Relaxed structures from a DFT study of the gas-phase protolysis MoO2Br2 + (CH3)3CNH2 → MoO2((CH3)3CNH)Br + HBr

They can include metastable forms and fragments. Learned potentials proposed many of the starting structures.

A free molecule (1 Br, 4 C, 10 H, 1 Mo, 1 N and 2 O atoms, singlet), relaxed in ωB97X-D3(BJ):
19
pbc="F F F"
Mo 1.318 2.026 0.671
Br -0.301 3.797 0.995
C -1.152 -0.104 0.936
H -1.775 0.773 0.7
H -0.577 0.106 1.851
H -1.817 -0.954 1.15
C -0.228 -0.442 -0.238
C 0.686 -1.621 0.117
H 1.296 -1.38 1.001
H 1.363 -1.857 -0.719
H 0.089 -2.52 0.341
C -1.056 -0.749 -1.49
H -1.7 -1.625 -1.317
H -1.695 0.107 -1.753
H -0.402 -0.976 -2.349
N 0.611 0.741 -0.537
H 0.978 0.735 -1.483
O 2.707 2.644 -0.016
O 1.655 1.298 2.141

The reactants' complex (2 Br, 4 C, 11 H, 1 Mo, 1 N and 2 O atoms, singlet), relaxed in ωB97X-D3(BJ):
21
pbc="F F F"
Mo -1.851 1.78 0.26
Br -3.623 3.364 0.776
Br -3.228 1.005 -1.688
O -0.533 2.78 0.066
O -1.717 0.941 1.695
C 0.006 -1.569 0.902
H -0.61 -2.301 0.354
H -0.611 -1.102 1.681
H 0.825 -2.118 1.39
C 0.587 -0.522 -0.049
C 1.418 -1.203 -1.144
H 1.841 -0.461 -1.841
H 2.255 -1.76 -0.697
H 0.807 -1.915 -1.722
C 1.437 0.501 0.703
H 1.786 1.301 0.034
H 2.319 -0.002 1.126
H 0.875 0.962 1.527
N -0.563 0.176 -0.726
H -1.203 -0.523 -1.098
H -0.214 0.665 -1.549
